Relaxed structures: Fd-3m MgSc2S4(110) on Fd-3m Si(110)

1 cell of MgSc2S4(110) on 4 of Si(110), with [1-10] along [1-10]; the film is strained by +2.1% and +2.1% in the plane and −1.7% along its normal. The learned potential PET-MAD placed the film on the substrate, for up to three pairs of terminations. DFT then relaxed up to 6 Å on each side of the interface, with the rest of the substrate held and the rest of the film rigid, and the same atoms of each slab alone.

The interface (8 H, 10 Mg, 40 S, 20 Sc and 96 Si atoms), relaxed in r2SCAN+rVV10:
174
Lattice="7.6806 0 0 0 10.862 0 0 0 56" pbc="T T F"
H 0.008 2.223 7.048
H 3.848 2.223 7.048
H 1.932 4.58 7.048
H 5.772 4.58 7.048
H 0.008 7.654 7.048
H 3.848 7.654 7.048
H 1.932 10.011 7.048
H 5.772 10.011 7.048
Si 1.927 0.02 8.264
Si 5.768 0.02 8.264
Si 0.008 1.355 8.265
Si 3.849 1.355 8.265
Si 1.927 5.451 8.264
Si 5.768 5.451 8.264
Si 0.008 6.786 8.265
Si 3.849 6.786 8.265
Si 0.006 2.723 10.164
Si 3.846 2.723 10.164
Si 1.927 4.077 10.163
Si 5.767 4.077 10.163
Si 0.006 8.154 10.164
Si 3.846 8.154 10.164
Si 1.927 9.508 10.163
Si 5.767 9.508 10.163
Si 1.922 0.004 12.078
Si 5.763 0.004 12.078
Si 0.004 1.359 12.077
Si 3.844 1.359 12.077
Si 1.922 5.435 12.078
Si 5.763 5.435 12.078
Si 0.004 6.79 12.077
Si 3.844 6.79 12.077
Si 0 2.716 13.991
Si 3.84 2.716 13.991
Si 1.92 4.073 13.991
Si 5.76 4.073 13.991
Si 0 8.146 13.991
Si 3.84 8.146 13.991
Si 1.92 9.504 13.991
Si 5.76 9.504 13.991
Si 1.92 0 15.911
Si 5.76 0 15.911
Si 0 1.358 15.911
Si 3.84 1.358 15.911
Si 1.92 5.431 15.911
Si 5.76 5.431 15.911
Si 0 6.789 15.911
Si 3.84 6.789 15.911
Si 0 2.716 17.832
Si 3.84 2.716 17.832
Si 1.92 4.073 17.832
Si 5.76 4.073 17.832
Si 0 8.146 17.832
Si 3.84 8.146 17.832
Si 1.92 9.504 17.832
Si 5.76 9.504 17.832
Si 1.92 0 19.752
Si 5.76 0 19.752
Si 0 1.358 19.752
Si 3.84 1.358 19.752
Si 1.92 5.431 19.752
Si 5.76 5.431 19.752
Si 0 6.789 19.752
Si 3.84 6.789 19.752
Si 0 2.716 21.672
Si 3.84 2.716 21.672
Si 1.92 4.073 21.672
Si 5.76 4.073 21.672
Si 0 8.146 21.672
Si 3.84 8.146 21.672
Si 1.92 9.504 21.672
Si 5.76 9.504 21.672
Si 1.92 0 23.592
Si 5.76 0 23.592
Si 0 1.358 23.592
Si 3.84 1.358 23.592
Si 1.92 5.431 23.592
Si 5.76 5.431 23.592
Si 0 6.789 23.592
Si 3.84 6.789 23.592
Si 1.919 4.044 25.505
Si 5.76 4.055 25.507
Si 3.849 8.155 25.487
Si 7.672 8.159 25.488
Si 1.921 9.529 25.485
Si 3.855 2.699 25.566
Si 7.663 2.699 25.562
Si 5.758 9.531 25.562
Si 1.916 0.168 27.313
Si 3.89 6.75 27.349
Si 1.921 5.441 27.382
Si 5.768 5.359 27.442
Si 7.638 6.763 27.356
Si 3.916 1.4 27.583
Si 7.596 1.391 27.571
Si 5.754 10.806 27.579
Si 1.912 9.306 28.797
Si 3.933 8.105 29.213
Si 7.583 8.089 29.246
Si 1.918 4.011 29.267
Si 3.978 2.87 29.52
Si 7.554 2.852 29.503
Si 5.773 4.424 29.642
Si 5.761 9.604 29.618
S 1.962 10.395 30.692
Sc 1.946 7.538 30.898
S 1.835 5.121 31.076
S 3.986 2.093 31.727
S 7.596 2.082 31.722
Mg 5.863 6.237 31.8
Sc 3.973 10.269 32.16
Sc 0.032 10.304 32.254
Mg 1.954 3.271 32.592
S 0.062 7.834 32.626
S 3.904 7.797 32.573
Sc 5.818 2.42 33.774
S 2.009 10.433 33.925
S 5.805 10.692 33.89
S 5.845 4.932 34.021
S 2.008 5.124 34.246
Sc 2.009 7.794 34.228
S 4.059 2.408 35.717
S 7.618 2.401 35.697
Mg 5.846 9.076 35.813
Mg 2.001 1.004 35.924
Sc 0.075 5.008 35.872
Sc 3.939 5.011 35.875
S 0.148 7.607 36.012
S 3.864 7.61 36.006
S 5.849 4.874 37.62
S 2.007 5.101 37.624
Sc 5.847 2.271 37.714
Sc 2.006 7.705 37.718
S 2.009 10.305 37.812
S 5.846 10.532 37.809
S 4.032 2.154 39.564
S 7.662 2.158 39.564
Mg 2.009 3.596 39.564
Mg 5.848 6.375 39.565
S 0.188 7.822 39.565
S 3.824 7.817 39.565
Sc 0.086 10.422 39.565
Sc 3.93 10.416 39.566
S 2.009 10.305 41.317
S 5.847 10.532 41.321
Sc 5.846 2.274 41.415
Sc 2.006 7.702 41.41
S 5.849 4.874 41.509
S 2.006 5.101 41.506
Mg 2.008 0.944 43.262
S 4.028 2.391 43.262
S 7.664 2.386 43.262
Sc 0.09 4.985 43.263
Sc 3.926 4.992 43.262
S 0.192 7.585 43.261
S 3.822 7.589 43.261
Mg 5.849 9.027 43.261
S 5.846 4.835 45.011
S 2.007 5.084 45.025
Sc 2.006 7.609 45.039
S 2.009 10.232 45.081
Sc 5.847 2.226 45.252
S 5.847 10.47 45.344
Mg 5.851 6.604 46.538
Sc 0.292 10.567 46.841
Sc 3.724 10.56 46.841
S 0.044 2.125 46.946
S 3.969 2.117 46.948
S 0.133 7.896 46.905
S 3.879 7.886 46.905
Mg 2.008 3.638 47.191
Sc 2.005 7.575 48.496
S 2.005 10.152 48.665
S 1.997 5.299 48.945

The strained slab of Fd-3m MgSc2S4(110) alone (10 Mg, 40 S and 20 Sc atoms), relaxed in r2SCAN+rVV10:
70
Lattice="7.6806 0 0 0 10.862 0 0 0 32" pbc="T T F"
S 2.008 5.353 6.617
S 2.014 10.203 6.916
Sc 2.012 7.619 7.098
Mg 2.013 3.693 8.375
S 0.053 2.159 8.589
S 3.973 2.158 8.589
S 0.157 7.938 8.705
S 3.869 7.935 8.704
Sc 0.328 10.6 8.74
Sc 3.7 10.598 8.74
Mg 5.854 6.677 9.081
Sc 5.853 2.265 10.237
S 5.854 10.513 10.19
S 2.014 10.313 10.544
S 5.853 4.859 10.557
S 2.013 5.109 10.553
Sc 2.013 7.658 10.577
S 4.083 2.396 12.285
S 7.623 2.395 12.285
Sc 0.104 4.949 12.309
Sc 3.922 4.95 12.31
S 0.169 7.601 12.322
S 3.856 7.601 12.323
Mg 5.853 9.122 12.261
Mg 2.013 1.094 12.386
Sc 5.852 2.291 14.146
S 5.854 4.894 14.053
S 2.012 5.12 14.057
Sc 2.011 7.724 14.151
S 2.014 10.325 14.245
S 5.852 10.551 14.242
S 4.038 2.173 15.997
S 7.668 2.177 15.997
Mg 2.014 3.615 15.997
Mg 5.854 6.394 15.998
S 0.194 7.841 15.998
S 3.83 7.836 15.998
Sc 0.091 10.442 15.998
Sc 3.936 10.435 15.999
S 2.014 10.324 17.75
Sc 5.852 2.293 17.848
Sc 2.012 7.721 17.843
S 5.853 10.551 17.754
S 5.854 4.894 17.942
S 2.012 5.12 17.939
Mg 2.014 0.963 19.695
S 4.034 2.41 19.695
S 7.67 2.405 19.695
Sc 0.096 5.004 19.696
Sc 3.931 5.011 19.695
S 0.197 7.604 19.694
S 3.827 7.608 19.694
Mg 5.855 9.046 19.694
S 5.852 4.854 21.444
S 2.012 5.103 21.458
Sc 2.011 7.628 21.472
S 2.014 10.251 21.514
Sc 5.852 2.245 21.685
S 5.853 10.49 21.777
Mg 5.856 6.623 22.971
S 0.139 7.915 23.338
S 3.885 7.905 23.338
Sc 0.297 10.586 23.274
Sc 3.73 10.579 23.275
S 0.05 2.144 23.379
S 3.975 2.136 23.381
Mg 2.014 3.658 23.624
Sc 2.01 7.595 24.929
S 2.011 10.171 25.098
S 2.003 5.318 25.378
